Relaxed surfaces of IrCo2Pt2 (R-3m)

Miller indices refer to the conventional cell with roughly a = 2.7 Å, c = 32.0 Å. A slab's termination, or an adsorbate's site, needn't be the most stable one. Unless it was free, the lattice is the bulk crystal's, which may come from another functional.

A (0001) slab (2 Co, 1 Ir and 2 Pt atoms), relaxed in r2SCAN:
5
Lattice="2.6924 0 0 -1.3462 2.3317 0 0 0 22.6779" pbc="T T F"
Pt 0 0 7.166
Co 1.346 0.777 9.252
Ir 0 1.554 11.339
Co 0 0 13.426
Pt 1.346 0.777 15.512

A (0001) slab with O added as an adsorbate (14 Co, 7 Ir, 1 O and 14 Pt atoms, net moment 0.1 μB), relaxed in r2SCAN with the first 21 atoms held:
36
Lattice="-1.3462 6.995 0 -6.731 2.3317 0 0 0 22.6779" pbc="T T F"
Pt 0 0 5.916
Pt -4.039 2.332 5.916
Pt -1.346 2.332 5.916
Pt -5.385 4.663 5.916
Pt -2.692 4.663 5.916
Pt -6.731 6.995 5.916
Pt -4.039 6.995 5.916
Co -1.346 0.777 8.002
Co -5.385 3.109 8.002
Co -2.692 3.109 8.002
Co -6.731 5.441 8.002
Co -4.039 5.441 8.002
Co -1.346 5.441 8.002
Co -5.385 7.772 8.002
Ir -2.692 1.554 10.089
Ir -6.731 3.886 10.089
Ir -4.039 3.886 10.089
Ir -1.346 3.886 10.089
Ir -5.385 6.218 10.089
Ir -2.692 6.218 10.089
Ir -6.731 8.549 10.089
Co -4.08 2.302 12.185
Co -1.389 2.348 12.164
Co -5.349 4.692 12.164
Co -2.692 4.663 12.161
Co -6.685 6.974 12.185
Co -4.043 7.046 12.185
Co -1.339 6.95 12.164
Pt -1.353 0.76 14.282
Pt -5.366 3.111 14.282
Pt -2.714 3.115 14.257
Pt -1.341 5.419 14.257
Pt -6.742 5.455 14.282
Pt -4.022 5.456 14.257
Pt -5.385 7.772 14.274
O -6.731 3.886 15.678

A (0001) slab with O added as an adsorbate (14 Co, 7 Ir, 1 O and 14 Pt atoms, net moment 0.4 μB), relaxed in r2SCAN with the first 21 atoms held:
36
Lattice="-1.3462 6.995 0 -6.731 2.3317 0 0 0 22.6779" pbc="T T F"
Pt 0 0 5.916
Pt -4.039 2.332 5.916
Pt -1.346 2.332 5.916
Pt -5.385 4.663 5.916
Pt -2.692 4.663 5.916
Pt -6.731 6.995 5.916
Pt -4.039 6.995 5.916
Co -1.346 0.777 8.002
Co -5.385 3.109 8.002
Co -2.692 3.109 8.002
Co -6.731 5.441 8.002
Co -4.039 5.441 8.002
Co -1.346 5.441 8.002
Co -5.385 7.772 8.002
Ir -2.692 1.554 10.089
Ir -6.731 3.886 10.089
Ir -4.039 3.886 10.089
Ir -1.346 3.886 10.089
Ir -5.385 6.218 10.089
Ir -2.692 6.218 10.089
Ir -6.731 8.549 10.089
Co 0 0 12.146
Co -1.32 2.21 12.171
Co -4.157 2.37 12.171
Co -5.399 4.579 12.169
Co -2.6 4.746 12.171
Co -6.797 7.049 12.169
Co -3.959 7.025 12.169
Pt -2.692 3.109 14.186
Pt -4.047 5.43 14.218
Pt -6.736 5.453 14.218
Pt -5.372 7.77 14.218
Pt -1.392 0.787 14.356
Pt -5.354 3.144 14.356
Pt -1.332 5.396 14.356
O 0 0 15.693
